Relaxed structures: Pnma YScO3(001) on Pm-3m KTaO3(110)

1 cell of YScO3(001) on 2 of KTaO3(110), with [100] along [1-10]; the film is strained by +1.0% and −1.5% in the plane and +0.3% along its normal. The learned potential PET-MAD placed the film on the substrate, for up to three pairs of terminations. DFT then relaxed up to 6 Å on each side of the interface, with the rest of the substrate held and the rest of the film rigid, and the same atoms of each slab alone.

The strained slab of Pnma YScO3(001) alone (42 O, 14 Sc and 14 Y atoms), relaxed in r2SCAN+rVV10:
70
Lattice="0 5.6315 0 -7.9641 0 0 0 0 32" pbc="T T F"
O -6.158 1.992 7.084
O -1.806 1.993 7.084
O -3.983 0.236 7.342
Y 0 2.944 7.81
Sc -5.923 0.132 7.871
Sc -2.043 0.133 7.871
Y -3.981 2.492 7.862
O -0.001 5.218 8.152
O -5.419 3.947 8.946
O -2.548 3.95 8.946
O -5.521 1.012 9.614
O -2.456 1.018 9.609
O -0.002 2.432 9.894
Y -3.984 5.227 10.421
Sc -5.954 2.791 10.58
Sc -2.011 2.792 10.578
Y -7.961 0.294 10.682
O -3.983 3.076 11.274
O -6.553 4.474 11.623
O -1.41 4.474 11.622
O -6.521 1.659 12.243
O -1.451 1.658 12.242
O -3.981 0.255 12.58
Y -0.003 3.092 13.175
Sc -5.971 5.569 13.282
Sc -1.988 5.569 13.283
Y -3.976 2.413 13.389
O 0 5.254 13.983
O -5.423 3.846 14.324
O -2.531 3.849 14.324
O -5.424 1.03 14.959
O -2.53 1.032 14.959
O -7.963 2.44 15.299
Y -3.975 5.228 15.893
Sc -5.972 2.753 16
Sc -1.991 2.751 15.999
Y -0.003 0.276 16.105
O -3.983 3.069 16.701
O -6.522 4.474 17.04
O -1.452 4.473 17.04
O -6.521 1.659 17.677
O -1.451 1.658 17.677
O -3.981 0.255 18.014
Y -0.003 3.092 18.609
Sc -5.971 5.569 18.716
Sc -1.988 5.569 18.717
Y -3.976 2.413 18.823
O 0 5.254 19.418
O -5.423 3.846 19.758
O -2.531 3.849 19.758
O -5.385 1.03 20.368
O -2.572 1.031 20.369
O -7.962 2.427 20.719
Y -3.978 5.214 21.315
Sc -5.99 2.711 21.418
Sc -1.969 2.713 21.421
Y 0 0.274 21.587
O -3.98 3.074 22.097
O -6.44 4.475 22.401
O -1.533 4.484 22.397
O -6.529 1.551 23.041
O -1.43 1.556 23.043
O -3.98 0.293 23.869
Y -7.958 3.002 24.119
Sc -6.022 5.366 24.14
Sc -1.935 5.367 24.145
Y -3.978 2.565 24.184
O -7.96 5.274 24.672
O -5.79 3.5 24.92
O -2.166 3.502 24.923
